Relaxed structures from a DFT study of the gas-phase reaction CH3CH2OH + Si(O)(OSiH3)2 → Si(OH)(OSiH3)2(OCH2CH3); second reactant: a molecular model of a silanone, surface modeled: silica

They can include metastable forms and fragments. Learned potentials proposed many of the starting structures.

A free molecule (2 C, 12 H, 4 O and 3 Si atoms, singlet), relaxed in ωB97X-D3(BJ):
21
pbc="F F F"
C -0.151 1.37 1.947
H -1.148 1.791 1.743
H -0.23 0.271 1.917
H 0.15 1.661 2.965
C 0.863 1.879 0.935
H 1.855 1.436 1.125
H 0.966 2.973 1.01
O 0.471 1.603 -0.409
Si 0.359 0.107 -1.035
O 0.37 0.248 -2.66
H 0.917 0.945 -3.035
O 1.579 -0.801 -0.459
Si 1.659 -2.286 0.241
H 0.981 -2.264 1.563
H 1.019 -3.311 -0.621
H 3.092 -2.617 0.43
O -1.016 -0.667 -0.645
Si -2.58 -0.597 -1.149
H -3.442 -0.985 -0.006
H -2.795 -1.539 -2.274
H -2.921 0.783 -1.582

The reactants' complex (2 C, 12 H, 4 O and 3 Si atoms, singlet), relaxed in ωB97X-D3(BJ):
21
pbc="F F F"
C -1.314 -0.271 -1.939
H -1.408 -0.573 -2.994
H -0.6 0.562 -1.878
H -2.295 0.074 -1.583
C -0.833 -1.452 -1.13
H -1.543 -2.292 -1.165
H 0.16 -1.798 -1.452
O -0.742 -1.051 0.273
H -0.59 -1.795 0.881
O 0.797 -0.479 2.289
Si 0.467 0.206 0.963
O -0.427 1.555 0.825
Si -1.39 2.295 1.942
H -2.118 3.378 1.235
H -0.578 2.873 3.039
H -2.372 1.328 2.496
O 1.535 0.251 -0.272
Si 2.99 -0.526 -0.343
H 2.776 -1.996 -0.258
H 3.582 -0.208 -1.667
H 3.9 -0.083 0.737
